Relaxed crystal structures

RbYP4O12 (P21/c), relaxed in r2SCAN:
{"group": "P2_1/c", "cell": {"a": 10.301, "b": 8.882, "c": 12.766, "beta": 124.44}, "sites": [["Rb", "4e", 0.2361, 0.0647, 0.0431], ["Y", "4e", 0.3159, 0.7276, 0.8171], ["P", "4e", 0.0248, 0.0247, 0.2784], ["P", "4e", 0.1984, 0.6096, 0.0235], ["P", "4e", 0.3248, 0.1715, 0.3655], ["P", "4e", 0.3884, 0.093, 0.7416], ["O", "4e", 0.0376, 0.5483, 0.8995], ["O", "4e", 0.0713, 0.586, 0.7172], ["O", "4e", 0.134, 0.5934, 0.3029], ["O", "4e", 0.1547, 0.1564, 0.3425], ["O", "4e", 0.1626, 0.7118, 0.0966], ["O", "4e", 0.2669, 0.0483, 0.5963], ["O", "4e", 0.2782, 0.2089, 0.7546], ["O", "4e", 0.2987, 0.6669, 0.9828], ["O", "4e", 0.3695, 0.0289, 0.3326], ["O", "4e", 0.4247, 0.5402, 0.3245], ["O", "4e", 0.4289, 0.2429, 0.4921], ["O", "4e", 0.4784, 0.6787, 0.7438]]}

RbTa(PO4)2 (P-3), relaxed in r2SCAN:
{"group": "P-3", "cell": {"a": 5.052, "c": 8.549}, "sites": [["Ta", "1a", 0, 0, 0], ["Rb", "1b", 0, 0, 0.5], ["P", "2d", "1/3", "2/3", 0.2053], ["O", "2d", "1/3", "2/3", 0.378], ["O", "6g", 0.2548, 0.3519, 0.1341]]}

RbYU2O8 (R-3m), relaxed in r2SCAN:
{"group": "R-3m", "cell": {"a": 3.882, "c": 38.98}, "sites": [["Y", "3a", 0, 0, 0], ["Rb", "3b", 0, 0, 0.5], ["U", "6c", 0, 0, 0.2578], ["O", "6c", 0, 0, 0.0588], ["O", "6c", 0, 0, 0.2099], ["O", "6c", 0, 0, 0.3116], ["O", "6c", 0, 0, 0.4184]]}

CaUO4 (R-3m), relaxed in r2SCAN:
{"group": "R-3m", "cell": {"a": 3.874, "c": 17.615}, "sites": [["U", "3a", 0, 0, 0], ["Ca", "3b", 0, 0, 0.5], ["O", "6c", 0, 0, 0.1116], ["O", "6c", 0, 0, 0.363]]}

RbRhSnO4 (P21/m), relaxed in r2SCAN:
{"group": "P2_1/m", "cell": {"a": 5.372, "b": 6.305, "c": 6.785, "beta": 103.22}, "sites": [["Rh", "2e", -0.002, 0.25, -0.0039], ["Sn", "2b", 0.5, 0, 0], ["Rb", "2e", 0.1752, 0.25, 0.497], ["O", "2e", 0.3758, 0.25, 0.1565], ["O", "2e", 0.619, 0.25, 0.8375], ["O", "4f", 0.8812, 0.0025, 0.1537]]}

Rb3MgRh3Sn3O14 (P1), relaxed in r2SCAN:
{"group": "P1", "cell": {"a": 8.214, "b": 8.22, "c": 8.228, "alpha": 60.05, "beta": 60.09, "gamma": 89.77}, "sites": [["Rb", "1a", 0, 0, 0], ["Rb", "1a", 0.0011, 0.6928, 0.6689], ["Rb", "1a", 0.9962, 0.4596, 0.3785], ["Mg", "1a", 0.4958, 0.5277, 0.7516], ["Rh", "1a", 0.5004, 0.1023, 0.8925], ["Rh", "1a", 0.5009, 0.8136, 0.3218], ["Rh", "1a", 0.5016, 0.6732, 0.0322], ["Sn", "1a", 0.4984, 0.2448, 0.1732], ["Sn", "1a", 0.5003, 0.3913, 0.4656], ["Sn", "1a", 0.5042, 0.9518, 0.6076], ["O", "1a", 0.3422, 0.1438, 0.5216], ["O", "1a", 0.3469, 0.5791, 0.3704], ["O", "1a", 0.3477, 0.859, 0.949], ["O", "1a", 0.3495, 0.0001, 0.2286], ["O", "1a", 0.3494, 0.2782, 0.8081], ["O", "1a", 0.3508, 0.4411, 0.0917], ["O", "1a", 0.3512, 0.7223, 0.6488], ["O", "1a", 0.6245, 0.9039, 0.9995], ["O", "1a", 0.6533, 0.1973, 0.5549], ["O", "1a", 0.6548, 0.055, 0.2646], ["O", "1a", 0.6545, 0.4865, 0.1223], ["O", "1a", 0.6548, 0.7692, 0.7064], ["O", "1a", 0.6555, 0.3341, 0.8377], ["O", "1a", 0.6577, 0.6342, 0.4006]]}

Rb3Rh3Sn4O14 (P1), relaxed in r2SCAN:
{"group": "P1", "cell": {"a": 8.22, "b": 8.287, "c": 8.293, "alpha": 59.98, "beta": 59.99, "gamma": 90.1}, "sites": [["Rb", "1a", 0, 0, 0], ["Rb", "1a", 0.0046, 0.7849, 0.6592], ["Rb", "1a", 1.006, 0.4555, 0.3767], ["Sn", "1a", 0.4986, 0.5298, 0.7284], ["Rh", "1a", 0.504, 0.0999, 0.8697], ["Rh", "1a", 0.5029, 0.8181, 0.2942], ["Rh", "1a", 0.5037, 0.6761, 0.0122], ["Sn", "1a", 0.5032, 0.2439, 0.1512], ["Sn", "1a", 0.5021, 0.3928, 0.4375], ["Sn", "1a", 0.5051, 0.9581, 0.5863], ["O", "1a", 0.3377, 0.1418, 0.5024], ["O", "1a", 0.3525, 0.5813, 0.3457], ["O", "1a", 0.3512, 0.8599, 0.926], ["O", "1a", 0.3536, 0.0018, 0.2036], ["O", "1a", 0.3497, 0.2886, 0.7795], ["O", "1a", 0.349, 0.4327, 0.0669], ["O", "1a", 0.3488, 0.7191, 0.6367], ["O", "1a", 0.65, 0.9129, 0.9625], ["O", "1a", 0.6547, 0.2029, 0.5282], ["O", "1a", 0.6537, 0.0576, 0.2462], ["O", "1a", 0.655, 0.4857, 0.1008], ["O", "1a", 0.6583, 0.7707, 0.6732], ["O", "1a", 0.6594, 0.345, 0.8099], ["O", "1a", 0.6611, 0.6333, 0.3829]]}

Rb3MnRh2Sn4O14 (P-1), relaxed in r2SCAN:
{"group": "P-1", "cell": {"a": 8.245, "b": 8.336, "c": 7.018, "alpha": 94.43, "beta": 73.87, "gamma": 120.61}, "sites": [["Mn", "1a", 0, 0, 0], ["Rb", "1b", 0, 0, 0.5], ["Rb", "2i", 0.4323, 0.694, 0.4886], ["Rh", "2i", 0.5776, 0.7164, -0.006], ["Sn", "2i", 0.2807, 0.8572, 0.0125], ["Sn", "2i", 0.8544, 0.5748, 0.0023], ["O", "2i", 0.1354, 0.2143, 0.146], ["O", "2i", 0.4367, 0.0872, 0.1589], ["O", "2i", 0.7343, 0.9477, 0.1401], ["O", "2i", 0.0004, 0.7805, 0.1744], ["O", "2i", 0.2998, 0.6553, 0.1489], ["O", "2i", 0.5727, 0.5144, 0.1518], ["O", "2i", 0.8617, 0.3674, 0.1539]]}

Rb3MnCr4Sb2O14 (P-1), relaxed in r2SCAN:
{"group": "P-1", "cell": {"a": 7.957, "b": 8.004, "c": 7.962, "alpha": 90.77, "beta": 62.54, "gamma": 120.6}, "sites": [["Mn", "1a", 0, 0, 0], ["Rb", "1b", 0, 0, 0.5], ["Rb", "2i", 0.2993, 0.6034, 0.4919], ["Cr", "2i", 0.578, 0.7062, -0.0026], ["Sb", "2i", 0.2737, 0.8466, 0.008], ["Cr", "2i", 0.8477, 0.5714, 0.0075], ["O", "2i", 0.0958, 0.1926, 0.138], ["O", "2i", 0.3849, 0.0476, 0.1533], ["O", "2i", 0.6779, 0.9182, 0.1394], ["O", "2i", -0.053, 0.7435, 0.1745], ["O", "2i", 0.2467, 0.6209, 0.1488], ["O", "2i", 0.5226, 0.478, 0.1523], ["O", "2i", 0.8154, 0.3362, 0.1456]]}

Rb3MnRh2Hf4O14 (P-1), relaxed in r2SCAN:
{"group": "P-1", "cell": {"a": 8.193, "b": 8.333, "c": 8.242, "alpha": 89.94, "beta": 60.53, "gamma": 120.19}, "sites": [["Mn", "1a", 0, 0, 0], ["Rb", "1b", 0, 0, 0.5], ["Rb", "2i", 0.2919, 0.6002, 0.4859], ["Rh", "2i", 0.5767, 0.7173, -0.0019], ["Hf", "2i", 0.2758, 0.8548, 0.0087], ["Hf", "2i", 0.8393, 0.5706, 0.0071], ["O", "2i", 0.0782, 0.174, 0.1473], ["O", "2i", 0.3749, 0.0433, 0.1566], ["O", "2i", 0.6837, 0.9117, 0.1408], ["O", "2i", 0.9305, 0.7295, 0.1749], ["O", "2i", 0.2289, 0.613, 0.1591], ["O", "2i", 0.4993, 0.469, 0.1598], ["O", "2i", 0.8068, 0.3316, 0.1488]]}

Rb9ScRh8Sn12O42 (P-1), relaxed in r2SCAN:
{"group": "P-1", "cell": {"a": 14.354, "b": 14.361, "c": 8.255, "alpha": 106.4, "beta": 54.77, "gamma": 119.88}, "sites": [["Sc", "1a", 0, 0, 0], ["Rb", "1b", 0, 0, 0.5], ["Rb", "2i", 0.3098, 0.653, 0.4986], ["Rb", "2i", 0.2906, 0.2934, 0.4863], ["Rb", "2i", 0.617, 0.9559, 0.4867], ["Rb", "2i", 0.9564, 0.6309, 0.4864], ["Rh", "2i", 0.0957, 0.6187, -0.0006], ["Rh", "2i", 0.2366, 0.0476, 0.0021], ["Rh", "2i", 0.3335, 0.6672, 0.0013], ["Rh", "2i", 0.4289, 0.2854, -0.0022], ["Sn", "2i", 0.0498, 0.8099, -0.0047], ["Sn", "2i", 0.1416, 0.433, 0.0011], ["Sn", "2i", 0.1926, 0.2365, 0.0003], ["Sn", "2i", 0.2834, 0.855, 0.0045], ["Sn", "2i", 0.384, 0.4789, -0.0048], ["Sn", "2i", 0.4741, 0.0983, 0.0002], ["O", "2i", 0.0937, 0.0968, 0.1547], ["O", "2i", 0.1388, 0.9041, 0.1546], ["O", "2i", 0.1878, 0.7117, 0.1488], ["O", "2i", 0.2338, 0.5242, 0.1573], ["O", "2i", 0.2835, 0.3358, 0.1539], ["O", "2i", 0.3275, 0.1439, 0.1521], ["O", "2i", 0.3789, 0.9533, 0.1562], ["O", "2i", 0.4266, 0.7597, 0.1502], ["O", "2i", 0.4725, 0.5715, 0.1558], ["O", "2i", 0.5213, 0.3774, 0.1463], ["O", "2i", 0.5671, 0.1901, 0.1539], ["O", "2i", 0.6172, 0.0014, 0.1533], ["O", "2i", 0.6631, 0.8112, 0.151], ["O", "2i", 0.7116, 0.6181, 0.1551], ["O", "2i", 0.7587, 0.4248, 0.1486], ["O", "2i", 0.8062, 0.2393, 0.1543], ["O", "2i", 0.853, 0.0486, 0.1522], ["O", "2i", 0.8974, 0.851, 0.159], ["O", "2i", 0.9491, 0.6663, 0.1536], ["O", "2i", 0.9939, 0.477, 0.1538], ["O", "2i", 0.0455, 0.2873, 0.1563]]}

Rb3MnRh2Sn4O14 (P-1), relaxed in r2SCAN:
{"group": "P-1", "cell": {"a": 8.251, "b": 8.35, "c": 8.212, "alpha": 90.46, "beta": 60.46, "gamma": 120.77}, "sites": [["Mn", "1a", 0, 0, 0], ["Rb", "1b", 0, 0, 0.5], ["Rb", "2i", 0.2948, 0.5984, 0.4818], ["Rh", "2i", 0.5779, 0.7169, -0.0032], ["Sn", "2i", 0.279, 0.8546, 0.007], ["Sn", "2i", 0.8487, 0.5722, 0.0079], ["O", "2i", 0.0822, 0.1799, 0.1436], ["O", "2i", 0.378, 0.0484, 0.1534], ["O", "2i", 0.6839, 0.9145, 0.1375], ["O", "2i", -0.066, 0.734, 0.1782], ["O", "2i", 0.2377, 0.6155, 0.1515], ["O", "2i", 0.5123, 0.4749, 0.1512], ["O", "2i", 0.805, 0.3298, 0.1542]]}

Rb3MnRh2Sn4O14 (P-1), relaxed in r2SCAN:
{"group": "P-1", "cell": {"a": 5.458, "b": 11.176, "c": 7.515, "alpha": 115.42, "beta": 102.19, "gamma": 76}, "sites": [["Mn", "1a", 0, 0, 0], ["Rb", "1g", 0, 0.5, 0.5], ["Rb", "2i", 0.2427, 0.847, 0.4958], ["Sn", "2i", 0.4301, 0.138, -0.0034], ["Rh", "2i", 0.8595, 0.2808, -0.002], ["Sn", "2i", 0.2863, 0.4279, -0.0011], ["O", "2i", 0.3849, 0.0478, 0.1724], ["O", "2i", 0.7953, 0.174, 0.1416], ["O", "2i", 0.2114, 0.3243, 0.1487], ["O", "2i", 0.6467, 0.4662, 0.1517], ["O", "2i", 0.0723, 0.6144, 0.1557], ["O", "2i", 0.4951, 0.7565, 0.1535], ["O", "2i", 0.9308, 0.9048, 0.1486]]}

Rb3MnRh2Sn5O16 (P-1), relaxed in r2SCAN:
{"group": "P-1", "cell": {"a": 5.397, "b": 12.567, "c": 6.761, "alpha": 88.76, "beta": 88.85, "gamma": 89.21}, "sites": [["Mn", "1a", 0, 0, 0], ["Rb", "1b", 0, 0, 0.5], ["Rb", "2i", 0.4843, 0.349, 0.4896], ["Sn", "2i", 0.5039, 0.1256, -0.0157], ["Sn", "2i", 0.0093, 0.2504, -0.017], ["Rh", "2i", 0.504, 0.3762, -0.0067], ["Sn", "1c", 0, 0.5, 0], ["O", "2i", 0.3163, 1.0041, 0.145], ["O", "2i", 0.8445, 0.1184, 0.1349], ["O", "2i", 0.3377, 0.2486, 0.1414], ["O", "2i", 0.8307, 0.3696, 0.1458], ["O", "2i", 0.3361, 0.496, 0.149], ["O", "2i", 0.8222, 0.62, 0.1609], ["O", "2i", 0.3236, 0.7469, 0.1627], ["O", "2i", 0.8142, 0.8678, 0.177]]}
